Relaxed surfaces of ZrCu8Cd3 (R3m)

Miller indices refer to the conventional cell with roughly a = 5.0 Å, c = 24.6 Å. A slab's termination, or an adsorbate's site, needn't be the most stable one. Unless it was free, the lattice is the bulk crystal's, which may come from another functional.

A (0001) slab with CO added as an adsorbate (1 C, 18 Cd, 48 Cu, 1 O and 6 Zr atoms), relaxed in RPBE with the first 36 atoms held:
74
Lattice="0 8.7604 0 -7.5868 4.3802 0 0 0 30.0923" pbc="T T F"
Cd 0 0 6.279
Cd -2.529 4.38 6.279
Cd -5.058 8.76 6.279
Cu -5.058 2.92 6.795
Cu 0 2.92 6.795
Cu -2.529 7.3 6.795
Cd -2.529 1.46 7.271
Cd -5.058 5.84 7.271
Cd 0 5.84 7.271
Cu 0 1.469 8.884
Cu -6.314 3.646 8.884
Cu -3.801 3.646 8.884
Cu -1.257 3.646 8.884
Cu -2.529 5.849 8.884
Cu -6.33 8.026 8.884
Cu -3.786 8.026 8.884
Cu -1.272 8.026 8.884
Cu -5.058 10.23 8.884
Zr -2.529 1.46 10.404
Zr -5.058 5.84 10.404
Zr 0 5.84 10.404
Cu 0 0 10.935
Cu -2.529 4.38 10.935
Cu -5.058 8.76 10.935
Cd -5.058 2.92 11.473
Cd 0 2.92 11.473
Cd -2.529 7.3 11.473
Cu -1.269 0.732 12.994
Cu -2.529 2.915 12.994
Cu -6.318 5.113 12.994
Cu -3.797 5.113 12.994
Cu -1.26 5.113 12.994
Cu -5.058 7.296 12.994
Cu 0 7.296 12.994
Cu -6.326 9.493 12.994
Cu -3.789 9.493 12.994
Cd -5.057 2.92 14.58
Cd -7.585 7.302 14.584
Cd -2.529 7.298 14.584
Cu -2.515 1.452 15.091
Cu -5.06 5.846 15.093
Cu -0.006 5.839 15.093
Cd 0 0 15.61
Cd -2.528 4.38 15.615
Cd -5.057 8.76 15.615
Cu -3.786 2.186 17.176
Cu -1.269 2.185 17.209
Cu -5.059 4.39 17.197
Cu -0.002 4.391 17.205
Cu -6.312 6.57 17.211
Cu -3.804 6.567 17.205
Cu -1.259 6.561 17.211
Cu -2.527 8.767 17.209
Cu -6.332 10.947 17.197
Zr -7.572 4.372 18.738
Zr -2.551 4.372 18.755
Zr -5.062 8.784 18.755
Cu -5.04 2.91 19.227
Cu -7.583 7.315 19.242
Cu -2.54 7.289 19.242
Cd -2.534 1.463 19.857
Cd -5.058 5.828 19.926
Cd -7.577 10.227 19.926
Cu -0.016 1.451 21.197
Cu -6.389 3.689 21.196
Cu -1.309 3.665 21.207
Cu -2.562 5.801 21.216
Cu -1.265 8.049 21.197
Cu -6.305 8.078 21.216
Cu -3.829 8.061 21.207
Cu -3.796 3.622 21.337
Cu -5.035 10.237 21.337
C -4.393 2.536 22.918
O -4.377 2.527 24.086

A (0001) slab (6 Cd, 16 Cu and 2 Zr atoms), relaxed in r2SCAN with the first 8 atoms held:
24
Lattice="4.9317 0 0 -2.4659 4.271 0 0 0 29.7621" pbc="T T F"
Cu 0 0 12.079
Cd 0 2.847 12.618
Cu 1.233 0.712 14.101
Cu 3.698 0.712 14.101
Cu 2.466 2.847 14.101
Cd 0 2.847 15.661
Cu 2.466 1.424 16.147
Cd 0 0 16.649
Cd 0 0 7.589
Cu 0 2.847 8.037
Cd 2.466 1.424 8.468
Cu 0 1.431 10.064
Cu -1.226 3.555 10.064
Cu 1.226 3.555 10.064
Zr 2.466 1.424 11.556
Cu 2.466 0.008 18.205
Cu 1.24 2.132 18.205
Cu 3.692 2.132 18.205
Zr 0 0 19.699
Cu 0 2.847 20.21
Cd 2.466 1.424 20.904
Cu 0 1.401 22.142
Cu -1.253 3.57 22.142
Cu 1.253 3.57 22.142

A (10-11) slab (9 Cd, 24 Cu and 3 Zr atoms), relaxed in r2SCAN with the first 12 atoms held:
36
Lattice="4.9317 0 0 -2.4659 8.2838 0 0 0 26.837" pbc="T T F"
Cu 2.466 0.775 11.707
Cd 0 4.548 12.494
Cu 2.466 3.013 12.763
Cu -1.237 7.177 12.761
Cu 1.237 7.177 12.761
Cd 0 1.551 13.017
Cu 2.466 5.272 13.813
Zr 2.466 0.753 14.602
Cu 1.233 3.38 14.866
Cu 3.698 3.38 14.866
Cu 2.466 7.543 14.858
Cd 0 6.012 15.129
Cu 0 0.032 7.742
Cd 2.466 3.867 8.332
Cu 0 2.296 8.55
Cd 2.466 0.855 8.63
Cu -1.252 6.405 8.615
Cu 1.252 6.405 8.615
Cu 0 4.53 9.574
Zr 0 0.058 10.362
Cu 1.232 2.653 10.668
Cu 3.699 2.653 10.668
Cu 0 6.816 10.657
Cd 2.466 5.285 10.999
Cu 0 1.504 15.931
Cd 2.466 5.252 16.634
Cu 0 3.761 16.965
Cu -1.22 7.885 16.959
Cu 1.22 7.885 16.959
Cd 2.466 2.267 17.258
Cu 0 6.012 18.14
Zr 0 1.43 18.679
Cu 2.466 0.062 19.035
Cu 1.26 4.066 19.002
Cu 3.671 4.066 19.002
Cd 2.466 6.671 19.268
